Relaxed structures from a DFT study of the C54 TiSi2(001) / 4 atomic planes of bcc Ta(110) / bcc Mo(110) junction

They can include metastable forms and reference structures, such as a clean host or a free molecule. Learned potentials proposed many of the starting structures, and made any amorphous part.

The stack (Mo80Si60Ta60Ti30), relaxed in r2SCAN under constraints:
230
Lattice="8.2921 0 0 0.398 13.9583 0 0 0 43" pbc="T T F"
Si 3.506 1.136 6.504
Si 0.707 1.19 6.504
Ti 6.252 1.163 6.5
Ti 2.173 3.49 6.5
Si 4.919 3.516 6.504
Si 7.718 3.463 6.504
Si 0.84 5.843 6.504
Si 3.638 5.789 6.504
Ti 6.385 5.816 6.5
Ti 2.305 8.142 6.5
Si 7.851 8.115 6.504
Si 5.052 8.169 6.504
Si 3.771 10.442 6.504
Si 0.972 10.496 6.504
Ti 6.518 10.469 6.5
Ti 2.438 12.795 6.5
Si 5.185 12.822 6.504
Si 7.983 12.768 6.504
Ti 0 0 8.639
Si 2.747 0.027 8.635
Si 1.466 2.299 8.635
Ti 4.212 2.326 8.639
Si 6.959 2.353 8.635
Si 5.678 4.626 8.635
Ti 0.133 4.653 8.639
Si 2.879 4.68 8.635
Si 1.598 6.952 8.635
Ti 4.345 6.979 8.639
Si 7.092 7.006 8.635
Ti 0.265 9.306 8.639
Si 3.012 9.332 8.635
Si 5.811 9.279 8.635
Si 1.731 11.605 8.635
Ti 4.478 11.632 8.639
Si 7.224 11.659 8.635
Si 5.943 13.931 8.635
Ti 8.349 2.316 10.747
Ti 4.289 4.667 10.75
Si 6.877 0.014 10.786
Si 2.799 2.346 10.766
Si 5.608 2.277 10.767
Si 1.547 4.636 10.768
Si 7.03 4.705 10.77
Ti 0.212 6.997 10.773
Si 2.953 7.032 10.806
Si 5.76 6.965 10.79
Si 1.668 9.266 10.79
Ti 4.417 9.317 10.789
Si 7.15 9.352 10.814
Si 5.885 11.585 10.814
Ti 8.617 11.62 10.788
Si 3.074 11.671 10.788
Si 1.79 13.907 10.802
Ti 4.53 13.941 10.768
Si 0.749 3.521 12.827
Si 3.595 3.461 12.828
Si 7.648 1.137 12.884
Ti 2.083 1.175 12.936
Si 4.806 1.189 12.882
Ti 6.317 3.489 12.882
Ti 2.262 5.805 12.942
Si 4.989 5.842 12.896
Si 7.829 5.792 12.894
Si 3.763 8.112 12.939
Ti 2.371 10.47 12.919
Si 0.982 12.825 12.934
Ti 6.489 8.134 12.982
Si 0.918 8.159 12.969
Si 7.953 10.438 12.988
Si 5.08 10.504 12.989
Si 3.825 12.781 12.962
Ti 6.546 12.806 12.979
Ti 2.171 3.492 14.878
Ti 6.187 1.167 14.952
Si 7.701 3.446 15.011
Si 4.926 3.512 15.01
Ti 6.454 5.805 14.97
Si 0.658 1.342 15.135
Si 3.492 1.255 15.138
Ti 2.428 8.062 15.06
Si 3.662 10.439 15.118
Si 1.072 10.509 15.119
Ti 6.514 10.477 15.104
Ti 2.316 12.883 15.052
Si 3.686 5.636 15.153
Si 0.862 5.733 15.155
Si 7.937 8.102 15.241
Si 7.788 12.801 15.246
Si 5.097 12.854 15.235
Si 5.26 8.147 15.251
Ta 7.557 0.661 17.286
Ta 3.585 3.476 17.257
Ta 6.314 3.511 17.321
Ta 0.751 3.557 17.25
Ta 5.085 6.366 17.291
Ta 1.305 9.082 17.341
Ta 3.455 11.889 17.331
Ta 4.748 0.64 17.368
Ta 2.006 0.772 17.36
Ta 2.347 6.253 17.378
Ta 7.896 6.384 17.377
Ta 4.116 9.127 17.359
Ta 0.647 11.847 17.365
Ta 6.838 9.076 17.491
Ta 6.216 11.908 17.483
Ta 2.717 2.133 19.687
Ta 5.497 2.122 19.69
Ta 8.246 2.133 19.677
Ta 1.628 4.9 19.69
Ta 4.397 4.883 19.676
Ta 7.151 4.893 19.696
Ta 0.584 7.687 19.718
Ta 3.342 7.681 19.722
Ta 6.102 7.682 19.738
Ta 2.374 10.492 19.712
Ta 5.124 10.493 19.749
Ta 7.924 10.493 19.746
Ta 1.411 13.303 19.716
Ta 4.169 13.306 19.715
Ta 6.948 13.296 19.729
Ta 1.843 0.734 22.014
Ta 4.602 0.728 22.035
Ta 7.364 0.748 22.042
Ta 0.801 3.5 22.026
Ta 3.558 3.518 22.014
Ta 6.316 3.516 22.009
Ta 2.515 6.307 22.026
Ta 5.27 6.287 22.033
Ta 4.255 9.088 22.04
Ta 3.26 11.896 22.034
Ta 8.049 6.276 22.053
Ta 1.493 9.112 22.061
Ta 7.024 9.072 22.089
Ta 0.489 11.913 22.064
Ta 6.018 11.879 22.082
Ta 8.224 2.134 24.343
Ta 7.183 4.886 24.342
Ta 1.369 13.323 24.343
Ta 5.495 1.998 24.402
Ta 2.653 2.25 24.386
Ta 4.464 4.789 24.389
Ta 1.625 5.022 24.407
Ta 3.431 7.637 24.369
Ta 6.144 7.664 24.358
Ta 0.613 7.758 24.433
Ta 2.396 10.505 24.367
Ta 5.107 10.504 24.371
Ta 7.906 10.483 24.439
Ta 6.911 13.211 24.428
Ta 4.081 13.375 24.38
Mo 1.921 0.458 26.699
Mo 7.148 1.265 26.723
Mo 4.057 2.17 26.727
Mo 0.956 3.086 26.712
Mo 6.183 3.886 26.707
Mo 3.075 4.804 26.732
Mo 8.286 5.701 26.733
Mo 5.215 6.518 26.697
Mo 2.107 7.42 26.748
Mo 4.249 9.153 26.692
Mo 3.284 11.784 26.691
Mo 8.502 12.617 26.744
Mo 5.43 13.505 26.747
Mo 7.332 8.307 26.755
Mo 1.153 10.018 26.761
Mo 6.388 10.903 26.761
Mo 0.387 0.872 28.908
Mo 5.591 1.746 28.9
Mo 2.51 2.608 28.897
Mo 7.715 3.485 28.907
Mo 4.628 4.363 28.898
Mo 1.546 5.227 28.903
Mo 6.75 6.096 28.911
Mo 3.666 6.984 28.905
Mo 0.583 7.844 28.914
Mo 5.789 8.711 28.916
Mo 2.708 9.602 28.915
Mo 7.914 10.466 28.918
Mo 4.83 11.327 28.913
Mo 1.747 12.219 28.914
Mo 6.953 13.087 28.911
Mo 3.87 13.947 28.902
Mo 1.927 0.439 31.1
Mo 7.137 1.303 31.102
Mo 4.049 2.179 31.098
Mo 0.964 3.054 31.1
Mo 6.174 3.918 31.1
Mo 3.089 4.792 31.099
Mo 8.293 5.67 31.104
Mo 5.211 6.534 31.1
Mo 2.128 7.407 31.104
Mo 7.33 8.288 31.107
Mo 4.249 9.154 31.101
Mo 1.167 10.025 31.107
Mo 6.369 10.907 31.106
Mo 3.287 11.778 31.101
Mo 8.497 12.643 31.106
Mo 5.408 13.523 31.102
Mo 0.385 0.87 33.309
Mo 5.592 1.742 33.309
Mo 2.507 2.614 33.309
Mo 7.715 3.487 33.309
Mo 4.63 4.359 33.309
Mo 1.545 5.232 33.309
Mo 6.753 6.104 33.309
Mo 3.668 6.976 33.309
Mo 0.584 7.849 33.309
Mo 5.791 8.721 33.309
Mo 2.706 9.594 33.309
Mo 7.914 10.466 33.309
Mo 4.829 11.338 33.309
Mo 1.744 12.211 33.309
Mo 6.952 13.083 33.309
Mo 3.867 13.956 33.309
Mo 1.927 0.433 35.508
Mo 7.134 1.306 35.508
Mo 4.05 2.178 35.508
Mo 0.965 3.051 35.508
Mo 6.172 3.923 35.508
Mo 3.088 4.795 35.508
Mo 8.295 5.668 35.508
Mo 5.211 6.54 35.508
Mo 2.126 7.413 35.508
Mo 7.333 8.285 35.508
Mo 4.249 9.157 35.508
Mo 1.164 10.03 35.508
Mo 6.371 10.902 35.508
Mo 3.287 11.775 35.508
Mo 8.494 12.647 35.508
Mo 5.41 13.519 35.508

The stack (Mo80Si60Ta60Ti30), relaxed in r2SCAN under constraints:
230
Lattice="8.2921 0 0 0.398 13.9583 0 0 0 43" pbc="T T F"
Si 3.506 1.136 6.504
Si 0.707 1.19 6.504
Ti 6.252 1.163 6.5
Ti 2.173 3.49 6.5
Si 4.919 3.516 6.504
Si 7.718 3.463 6.504
Si 0.84 5.843 6.504
Si 3.638 5.789 6.504
Ti 6.385 5.816 6.5
Ti 2.305 8.142 6.5
Si 7.851 8.115 6.504
Si 5.052 8.169 6.504
Si 3.771 10.442 6.504
Si 0.972 10.496 6.504
Ti 6.518 10.469 6.5
Ti 2.438 12.795 6.5
Si 5.185 12.822 6.504
Si 7.983 12.768 6.504
Ti 0 0 8.639
Si 2.747 0.027 8.635
Si 1.466 2.299 8.635
Ti 4.212 2.326 8.639
Si 6.959 2.353 8.635
Si 5.678 4.626 8.635
Ti 0.133 4.653 8.639
Si 2.879 4.68 8.635
Si 1.598 6.952 8.635
Ti 4.345 6.979 8.639
Si 7.092 7.006 8.635
Ti 0.265 9.306 8.639
Si 3.012 9.332 8.635
Si 5.811 9.279 8.635
Si 1.731 11.605 8.635
Ti 4.478 11.632 8.639
Si 7.224 11.659 8.635
Si 5.943 13.931 8.635
Ti 8.486 6.95 10.712
Si 1.697 9.308 10.748
Si 6.88 0.016 10.777
Ti 0.073 2.34 10.753
Si 5.626 2.314 10.772
Si 2.82 2.377 10.769
Si 1.546 4.62 10.785
Ti 4.286 4.692 10.79
Si 7.016 4.699 10.799
Si 2.937 7.023 10.818
Si 5.764 6.95 10.8
Ti 4.407 9.287 10.818
Si 7.173 9.312 10.811
Si 3.072 11.646 10.802
Si 5.883 11.564 10.814
Ti 8.616 11.595 10.802
Si 1.794 13.912 10.767
Ti 4.539 13.944 10.752
Si 1.001 8.131 12.684
Si 7.675 1.146 12.842
Si 4.822 1.2 12.832
Ti 2.105 1.176 12.88
Si 0.76 3.532 12.891
Si 3.609 3.461 12.893
Si 7.854 5.86 12.933
Si 1.008 12.837 12.89
Si 3.835 12.777 12.883
Ti 6.327 3.494 12.954
Ti 2.269 5.789 12.989
Si 4.993 5.908 12.998
Si 3.714 8.09 13.038
Ti 6.499 8.14 12.971
Si 7.934 10.355 13.025
Ti 2.324 10.493 13.014
Si 5.08 10.458 12.986
Ti 6.578 12.801 12.959
Ti 6.241 1.2 14.885
Si 3.462 1.186 15.024
Si 0.727 1.251 15.025
Ti 2.218 3.558 14.972
Ti 0.481 8.331 15.045
Ti 2.382 12.861 14.97
Ti 6.542 5.726 15.06
Ti 6.434 10.692 15.078
Si 7.742 3.347 15.157
Si 4.916 3.387 15.192
Si 3.774 10.709 15.203
Si 5.126 13.032 15.165
Si 7.979 12.984 15.187
Si 3.868 5.659 15.26
Si 0.916 5.769 15.251
Si 0.842 10.803 15.27
Si 3.452 8.283 15.422
Si 6.256 8.197 15.583
Ta 2.082 1.212 17.339
Ta 4.806 1.242 17.277
Ta 7.649 1.189 17.276
Ta 0.802 4.053 17.316
Ta 2.488 6.787 17.29
Ta 1.93 9.579 17.322
Ta 3.733 12.336 17.337
Ta 6.359 3.935 17.393
Ta 3.603 4.041 17.433
Ta 5.247 6.729 17.404
Ta 8.044 6.817 17.376
Ta 4.689 9.563 17.376
Ta 7.483 9.629 17.428
Ta 0.938 12.33 17.443
Ta 6.48 12.473 17.4
Ta 0.126 2.595 19.712
Ta 2.886 2.588 19.727
Ta 5.658 2.593 19.722
Ta 1.822 5.393 19.7
Ta 7.349 5.387 19.729
Ta 0.845 8.199 19.682
Ta 3.625 8.166 19.694
Ta 2.687 10.974 19.708
Ta 5.455 10.991 19.73
Ta 1.651 13.793 19.729
Ta 4.408 13.786 19.718
Ta 7.164 13.804 19.726
Ta 4.586 5.363 19.753
Ta 6.375 8.185 19.774
Ta 8.217 11.022 19.753
Ta 2.065 1.209 22.028
Ta 1.008 3.999 22.036
Ta 2.746 6.784 22.047
Ta 8.282 6.795 22.03
Ta 1.763 9.579 22.036
Ta 4.518 9.596 22.04
Ta 0.753 12.389 22.049
Ta 3.512 12.381 22.042
Ta 4.837 1.192 22.07
Ta 7.594 1.229 22.065
Ta 3.773 3.98 22.073
Ta 6.539 4.012 22.075
Ta 5.506 6.806 22.08
Ta 7.292 9.584 22.064
Ta 6.282 12.374 22.061
Ta 0.196 2.592 24.373
Ta 2.905 2.6 24.369
Ta 5.688 2.623 24.447
Ta 4.675 5.345 24.443
Ta 7.441 5.424 24.362
Ta 1.857 5.453 24.369
Ta 3.673 8.087 24.413
Ta 6.409 8.213 24.366
Ta 0.837 8.299 24.389
Ta 2.67 10.861 24.397
Ta 5.39 10.978 24.356
Ta 8.12 11.104 24.42
Ta 1.645 13.684 24.388
Ta 4.358 13.745 24.36
Ta 7.107 13.859 24.437
Mo 2.029 1.329 26.702
Mo 1.054 3.963 26.695
Mo 8.377 6.599 26.703
Mo 5.31 7.41 26.742
Mo 2.23 8.31 26.74
Mo 7.419 9.226 26.717
Mo 4.357 10.021 26.72
Mo 1.261 10.94 26.737
Mo 6.464 11.845 26.734
Mo 3.397 12.652 26.707
Mo 5.108 0.495 26.755
Mo 7.214 2.213 26.767
Mo 4.153 3.092 26.767
Mo 6.259 4.81 26.76
Mo 3.192 5.693 26.756
Mo 8.579 13.566 26.752
Mo 6.654 0.027 28.917
Mo 3.567 0.894 28.921
Mo 0.483 1.786 28.918
Mo 5.69 2.648 28.924
Mo 2.603 3.511 28.92
Mo 7.814 4.403 28.921
Mo 4.726 5.268 28.92
Mo 1.644 6.129 28.911
Mo 6.852 7.015 28.919
Mo 3.764 7.886 28.911
Mo 0.684 8.749 28.905
Mo 5.89 9.628 28.915
Mo 2.804 10.503 28.905
Mo 8.015 11.368 28.908
Mo 4.927 12.239 28.915
Mo 1.843 13.124 28.907
Mo 5.11 0.47 31.111
Mo 2.028 1.336 31.106
Mo 7.238 2.207 31.112
Mo 4.146 3.089 31.112
Mo 1.065 3.959 31.107
Mo 6.275 4.825 31.112
Mo 3.185 5.705 31.11
Mo 8.395 6.579 31.106
Mo 5.313 7.443 31.109
Mo 2.225 8.321 31.105
Mo 7.433 9.196 31.105
Mo 4.351 10.059 31.106
Mo 1.266 10.935 31.104
Mo 6.471 11.811 31.108
Mo 3.388 12.674 31.106
Mo 8.598 13.549 31.108
Mo 6.657 0.031 33.314
Mo 3.572 0.903 33.314
Mo 0.487 1.775 33.314
Mo 5.695 2.648 33.314
Mo 2.61 3.52 33.314
Mo 7.818 4.393 33.314
Mo 4.733 5.265 33.314
Mo 1.648 6.137 33.314
Mo 6.856 7.01 33.314
Mo 3.771 7.882 33.314
Mo 0.686 8.755 33.314
Mo 5.894 9.627 33.314
Mo 2.809 10.499 33.314
Mo 8.017 11.372 33.314
Mo 4.932 12.244 33.314
Mo 1.847 13.117 33.314
Mo 5.114 0.467 35.512
Mo 2.03 1.339 35.512
Mo 7.237 2.212 35.512
Mo 4.153 3.084 35.512
Mo 1.068 3.956 35.512
Mo 6.275 4.829 35.512
Mo 3.191 5.701 35.512
Mo 8.398 6.574 35.512
Mo 5.313 7.446 35.512
Mo 2.229 8.318 35.512
Mo 7.436 9.191 35.512
Mo 4.352 10.063 35.512
Mo 1.267 10.936 35.512
Mo 6.474 11.808 35.512
Mo 3.39 12.68 35.512
Mo 8.597 13.553 35.512

The stack (Mo80Si60Ta60Ti30), relaxed in r2SCAN under constraints:
230
Lattice="8.2921 0 0 0.398 13.9583 0 0 0 43" pbc="T T F"
Si 3.506 1.136 6.504
Si 0.707 1.19 6.504
Ti 6.252 1.163 6.5
Ti 2.173 3.49 6.5
Si 4.919 3.516 6.504
Si 7.718 3.463 6.504
Si 0.84 5.843 6.504
Si 3.638 5.789 6.504
Ti 6.385 5.816 6.5
Ti 2.305 8.142 6.5
Si 7.851 8.115 6.504
Si 5.052 8.169 6.504
Si 3.771 10.442 6.504
Si 0.972 10.496 6.504
Ti 6.518 10.469 6.5
Ti 2.438 12.795 6.5
Si 5.185 12.822 6.504
Si 7.983 12.768 6.504
Ti 0 0 8.639
Si 2.747 0.027 8.635
Si 1.466 2.299 8.635
Ti 4.212 2.326 8.639
Si 6.959 2.353 8.635
Si 5.678 4.626 8.635
Ti 0.133 4.653 8.639
Si 2.879 4.68 8.635
Si 1.598 6.952 8.635
Ti 4.345 6.979 8.639
Si 7.092 7.006 8.635
Ti 0.265 9.306 8.639
Si 3.012 9.332 8.635
Si 5.811 9.279 8.635
Si 1.731 11.605 8.635
Ti 4.478 11.632 8.639
Si 7.224 11.659 8.635
Si 5.943 13.931 8.635
Ti 4.402 9.294 10.748
Ti 0.341 11.645 10.749
Ti 4.159 0.018 10.772
Si 6.9 0.054 10.805
Ti 0.073 2.34 10.789
Si 5.615 2.288 10.789
Si 2.805 2.374 10.814
Si 1.541 4.607 10.817
Ti 4.273 4.642 10.789
Si 7.022 4.693 10.788
Si 5.739 6.928 10.805
Si 2.93 6.994 10.789
Ti 8.478 6.962 10.77
Si 1.661 9.256 10.769
Si 7.144 9.325 10.768
Si 5.892 11.613 10.768
Si 3.082 11.683 10.769
Si 1.814 13.946 10.789
Si 7.939 10.44 12.829
Si 5.092 10.5 12.828
Si 7.71 1.137 12.935
Ti 6.318 3.492 12.919
Si 4.928 5.847 12.938
Si 3.7 8.118 12.891
Si 0.859 8.169 12.888
Ti 6.427 8.155 12.943
Ti 2.369 10.469 12.883
Si 1.041 12.823 12.891
Si 3.881 12.772 12.891
Ti 6.605 12.786 12.942
Ti 2.142 1.156 12.982
Si 4.864 1.181 12.966
Si 0.735 3.524 12.991
Si 3.607 3.459 12.989
Ti 2.202 5.828 12.984
Si 7.771 5.803 12.964
Ti 6.515 10.471 14.878
Ti 2.238 8.146 14.96
Si 3.751 10.433 15.013
Si 0.983 10.497 15.013
Ti 2.502 12.786 14.962
Ti 6.377 1.081 15.052
Ti 2.172 3.497 15.107
Si 5.019 3.537 15.118
Si 7.606 3.46 15.12
Ti 6.267 5.905 15.055
Si 7.833 8.231 15.15
Si 8.037 12.615 15.142
Si 5.194 12.707 15.147
Si 3.592 1.117 15.24
Si 0.755 5.869 15.241
Si 4.999 8.32 15.152
Si 0.918 1.168 15.254
Si 3.446 5.821 15.253
Ta 5.251 2.101 17.328
Ta 7.401 4.902 17.341
Ta 3.61 7.622 17.307
Ta 7.926 10.433 17.254
Ta 2.363 10.475 17.332
Ta 5.09 10.507 17.255
Ta 1.13 13.34 17.292
Ta 8.058 2.147 17.36
Ta 4.595 4.865 17.376
Ta 0.798 7.606 17.376
Ta 6.348 7.725 17.374
Ta 6.684 13.217 17.358
Ta 3.939 13.351 17.373
Ta 2.489 2.09 17.492
Ta 1.869 4.925 17.496
Ta 1.746 0.701 19.729
Ta 4.516 0.683 19.693
Ta 7.284 0.68 19.699
Ta 6.332 3.486 19.713
Ta 5.372 6.294 19.745
Ta 8.133 6.305 19.728
Ta 1.549 9.107 19.685
Ta 4.286 9.072 19.7
Ta 7.064 9.082 19.702
Ta 0.439 11.851 19.665
Ta 3.189 11.866 19.69
Ta 5.964 11.852 19.659
Ta 0.785 3.518 19.767
Ta 3.573 3.508 19.751
Ta 2.615 6.335 19.766
Ta 0.705 7.731 21.947
Ta 6.839 13.226 21.934
Ta 5.433 2.046 21.96
Ta 4.457 4.89 22.032
Ta 5.142 10.406 21.995
Ta 7.865 10.472 22.002
Ta 2.709 2.007 22.091
Ta 8.174 2.164 22.083
Ta 1.726 4.909 22.093
Ta 7.212 4.909 22.078
Ta 6.208 7.636 22.072
Ta 3.471 7.822 22.138
Ta 2.316 10.601 22.061
Ta 4.105 13.141 22.053
Ta 1.278 13.365 22.069
Ta 7.496 0.177 24.425
Ta 4.457 0.954 24.423
Ta 6.524 2.871 24.44
Ta 3.524 3.65 24.446
Ta 1.533 8.886 24.44
Ta 6.664 9.476 24.433
Ta 0.562 11.474 24.433
Ta 5.822 12.199 24.418
Ta 1.359 1.862 24.534
Ta 0.436 4.466 24.531
Ta 5.573 5.663 24.467
Ta 2.666 6.317 24.452
Ta 7.883 7.014 24.485
Ta 3.739 10.432 24.51
Ta 2.727 13.169 24.511
Mo 6.001 0.546 26.703
Mo 2.921 1.442 26.731
Mo 8.12 2.295 26.741
Mo 5.045 3.2 26.715
Mo 1.975 4.066 26.747
Mo 3.149 8.37 26.722
Mo 8.319 9.262 26.734
Mo 2.161 10.986 26.734
Mo 7.358 11.861 26.707
Mo 4.272 12.748 26.709
Mo 1.193 13.611 26.725
Mo 7.18 4.929 26.762
Mo 4.099 5.814 26.787
Mo 1.043 6.671 26.76
Mo 6.228 7.525 26.764
Mo 5.236 10.105 26.76
Mo 7.544 0.105 28.896
Mo 4.47 0.982 28.891
Mo 1.384 1.854 28.903
Mo 6.587 2.728 28.909
Mo 3.511 3.603 28.915
Mo 0.423 4.474 28.92
Mo 5.634 5.343 28.935
Mo 2.545 6.22 28.935
Mo 7.754 7.094 28.924
Mo 4.672 7.968 28.934
Mo 1.589 8.839 28.919
Mo 6.802 9.712 28.928
Mo 3.703 10.582 28.912
Mo 0.618 11.451 28.905
Mo 5.83 12.317 28.895
Mo 2.742 13.196 28.899
Mo 6.011 0.545 31.105
Mo 2.93 1.417 31.11
Mo 8.135 2.288 31.108
Mo 5.054 3.157 31.112
Mo 1.97 4.033 31.118
Mo 7.177 4.909 31.117
Mo 4.093 5.779 31.121
Mo 1.007 6.659 31.122
Mo 6.211 7.53 31.12
Mo 3.128 8.403 31.117
Mo 8.335 9.274 31.116
Mo 5.25 10.151 31.117
Mo 2.161 11.02 31.112
Mo 7.371 11.894 31.111
Mo 4.287 12.764 31.107
Mo 1.199 13.634 31.106
Mo 7.556 0.113 33.32
Mo 4.472 0.986 33.32
Mo 1.387 1.858 33.32
Mo 6.594 2.73 33.32
Mo 3.51 3.603 33.32
Mo 0.425 4.475 33.32
Mo 5.632 5.348 33.32
Mo 2.548 6.22 33.32
Mo 7.755 7.092 33.32
Mo 4.671 7.965 33.32
Mo 1.586 8.837 33.32
Mo 6.793 9.709 33.32
Mo 3.709 10.582 33.32
Mo 0.624 11.454 33.32
Mo 5.831 12.327 33.32
Mo 2.747 13.199 33.32
Mo 6.014 0.549 35.519
Mo 2.929 1.422 35.519
Mo 8.137 2.294 35.519
Mo 5.052 3.167 35.519
Mo 1.967 4.039 35.519
Mo 7.175 4.911 35.519
Mo 4.09 5.784 35.519
Mo 1.005 6.656 35.519
Mo 6.213 7.528 35.519
Mo 3.128 8.401 35.519
Mo 8.336 9.273 35.519
Mo 5.251 10.146 35.519
Mo 2.166 11.018 35.519
Mo 7.374 11.89 35.519
Mo 4.289 12.763 35.519
Mo 1.204 13.635 35.519

The stack (Mo80Si60Ta60Ti30), relaxed in r2SCAN under constraints:
230
Lattice="8.2921 0 0 0.398 13.9583 0 0 0 43" pbc="T T F"
Si 3.506 1.136 6.504
Si 0.707 1.19 6.504
Ti 6.252 1.163 6.5
Ti 2.173 3.49 6.5
Si 4.919 3.516 6.504
Si 7.718 3.463 6.504
Si 0.84 5.843 6.504
Si 3.638 5.789 6.504
Ti 6.385 5.816 6.5
Ti 2.305 8.142 6.5
Si 7.851 8.115 6.504
Si 5.052 8.169 6.504
Si 3.771 10.442 6.504
Si 0.972 10.496 6.504
Ti 6.518 10.469 6.5
Ti 2.438 12.795 6.5
Si 5.185 12.822 6.504
Si 7.983 12.768 6.504
Ti 0 0 8.639
Si 2.747 0.027 8.635
Si 1.466 2.299 8.635
Ti 4.212 2.326 8.639
Si 6.959 2.353 8.635
Si 5.678 4.626 8.635
Ti 0.133 4.653 8.639
Si 2.879 4.68 8.635
Si 1.598 6.952 8.635
Ti 4.345 6.979 8.639
Si 7.092 7.006 8.635
Ti 0.265 9.306 8.639
Si 3.012 9.332 8.635
Si 5.811 9.279 8.635
Si 1.731 11.605 8.635
Ti 4.478 11.632 8.639
Si 7.224 11.659 8.635
Si 5.943 13.931 8.635
Si 6.975 4.648 10.75
Si 1.714 9.308 10.736
Ti 4.149 0.004 10.766
Si 6.897 0.043 10.78
Ti 0.082 2.348 10.782
Si 5.623 2.291 10.796
Si 2.808 2.365 10.806
Si 1.55 4.619 10.817
Ti 4.281 4.649 10.78
Ti 0.198 6.969 10.759
Si 2.937 7.005 10.808
Si 5.766 6.958 10.8
Ti 4.409 9.31 10.784
Si 7.139 9.325 10.817
Si 5.881 11.589 10.776
Ti 8.606 11.608 10.761
Si 3.071 11.67 10.781
Si 1.8 13.93 10.781
Si 7.76 5.621 12.814
Si 0.933 8.319 12.786
Si 0.973 12.824 12.843
Si 7.714 1.13 12.893
Si 4.833 1.17 12.939
Si 3.632 3.438 12.918
Si 4.99 5.854 12.91
Si 3.72 8.125 12.937
Si 5.06 10.542 12.917
Si 3.83 12.767 12.87
Ti 6.568 12.821 12.903
Ti 2.13 1.126 12.964
Si 0.822 3.491 13.022
Ti 6.365 3.456 12.989
Ti 2.222 5.822 13.011
Ti 6.465 8.144 13.031
Ti 2.322 10.491 12.955
Si 7.874 10.462 12.971
Si 8.486 6.994 14.537
Ti 2.332 12.732 14.906
Ti 6.35 1.192 14.965
Ti 2.255 8.245 15.027
Ti 6.348 10.709 15.015
Si 7.959 12.849 15.046
Si 0.69 1.043 15.144
Ti 2.39 3.238 15.077
Si 3.92 5.768 15.1
Ti 6.407 5.789 15.072
Si 3.844 0.427 15.203
Si 0.782 10.624 15.247
Si 3.682 10.58 15.191
Si 5.13 3.447 15.275
Si 7.874 3.383 15.298
Si 4.746 8.139 15.254
Si 1.743 5.647 15.657
Si 6.976 8.373 15.669
Ta 3.816 12.562 17.226
Ta 2.186 1.362 17.338
Ta 4.897 1.602 17.285
Ta 0.269 7.061 17.322
Ta 0.975 12.67 17.338
Ta 6.504 12.776 17.307
Ta 7.715 1.553 17.417
Ta 3.869 4.357 17.375
Ta 4.906 9.795 17.376
Ta 2.148 9.908 17.401
Ta 1.063 4.187 17.515
Ta 6.617 4.273 17.498
Ta 3.063 7.106 17.453
Ta 7.692 9.933 17.471
Ta 5.797 7.027 17.585
Ta 1.411 0.099 19.725
Ta 4.169 0.082 19.689
Ta 6.915 0.09 19.718
Ta 3.096 2.859 19.741
Ta 1.124 8.482 19.75
Ta 2.883 11.285 19.715
Ta 5.651 11.292 19.707
Ta 0.329 2.855 19.804
Ta 5.859 2.875 19.775
Ta 2.098 5.678 19.803
Ta 4.849 5.655 19.811
Ta 7.65 5.679 19.785
Ta 3.901 8.51 19.776
Ta 6.669 8.486 19.806
Ta 8.414 11.31 19.761
Ta 3.712 12.665 22.044
Ta 6.46 12.676 22.048
Ta 2.274 1.492 22.068
Ta 5.019 1.484 22.065
Ta 7.796 1.464 22.105
Ta 1.234 4.298 22.114
Ta 3.997 4.27 22.089
Ta 6.767 4.266 22.134
Ta 0.225 7.102 22.111
Ta 2.995 7.085 22.091
Ta 5.755 7.075 22.129
Ta 1.989 9.876 22.069
Ta 4.743 9.891 22.077
Ta 7.504 9.897 22.088
Ta 0.961 12.65 22.079
Ta 6.931 0.072 24.388
Ta 3.178 2.835 24.418
Ta 5.888 2.855 24.402
Ta 2.135 5.704 24.411
Ta 4.847 5.706 24.42
Ta 1.107 8.515 24.398
Ta 3.822 8.581 24.429
Ta 5.642 11.15 24.443
Ta 8.368 11.278 24.388
Ta 2.8 11.401 24.432
Ta 4.613 13.945 24.421
Ta 1.378 0.206 24.453
Ta 0.363 2.939 24.485
Ta 7.652 5.663 24.49
Ta 6.654 8.396 24.473
Mo 4.973 1.685 26.741
Mo 4.004 4.319 26.74
Mo 3.038 6.949 26.742
Mo 2.077 9.583 26.748
Mo 6.339 13.009 26.749
Mo 8.045 0.861 26.782
Mo 1.863 2.581 26.798
Mo 7.09 3.466 26.803
Mo 0.911 5.177 26.808
Mo 6.143 6.063 26.809
Mo 8.257 7.777 26.79
Mo 5.183 8.667 26.79
Mo 7.304 10.387 26.765
Mo 4.209 11.295 26.771
Mo 1.113 12.21 26.76
Mo 3.231 13.928 26.777
Mo 3.627 9.112 28.948
Mo 5.746 10.868 28.944
Mo 2.665 11.731 28.943
Mo 4.783 13.485 28.944
Mo 1.303 0.39 28.95
Mo 6.507 1.258 28.958
Mo 3.424 2.146 28.953
Mo 0.339 3.007 28.962
Mo 5.546 3.873 28.963
Mo 2.464 4.764 28.963
Mo 7.67 5.63 28.965
Mo 4.586 6.491 28.959
Mo 1.504 7.382 28.961
Mo 6.71 8.251 28.956
Mo 0.542 9.994 28.954
Mo 7.869 12.605 28.953
Mo 4.967 1.697 31.146
Mo 4.005 4.319 31.148
Mo 3.043 6.942 31.147
Mo 5.164 8.686 31.147
Mo 2.081 9.561 31.146
Mo 7.291 10.424 31.148
Mo 4.204 11.3 31.143
Mo 1.119 12.176 31.146
Mo 6.329 13.039 31.146
Mo 3.244 13.914 31.145
Mo 8.05 0.833 31.15
Mo 1.885 2.57 31.151
Mo 7.087 3.451 31.153
Mo 0.924 5.188 31.154
Mo 6.125 6.07 31.152
Mo 8.254 7.807 31.152
Mo 1.302 0.395 33.355
Mo 6.51 1.267 33.355
Mo 3.425 2.14 33.355
Mo 0.341 3.012 33.355
Mo 5.548 3.885 33.355
Mo 2.463 4.757 33.355
Mo 7.671 5.629 33.355
Mo 4.586 6.502 33.355
Mo 1.501 7.374 33.355
Mo 6.709 8.246 33.355
Mo 3.624 9.119 33.355
Mo 0.54 9.991 33.355
Mo 5.747 10.864 33.355
Mo 2.662 11.736 33.355
Mo 7.87 12.608 33.355
Mo 4.785 13.481 33.355
Mo 8.052 0.831 35.554
Mo 4.968 1.704 35.554
Mo 1.883 2.576 35.554
Mo 7.09 3.448 35.554
Mo 4.006 4.321 35.554
Mo 0.921 5.193 35.554
Mo 6.128 6.065 35.554
Mo 3.044 6.938 35.554
Mo 8.251 7.81 35.554
Mo 5.167 8.683 35.554
Mo 2.082 9.555 35.554
Mo 7.289 10.427 35.554
Mo 4.205 11.3 35.554
Mo 1.12 12.172 35.554
Mo 6.327 13.045 35.554
Mo 3.243 13.917 35.554
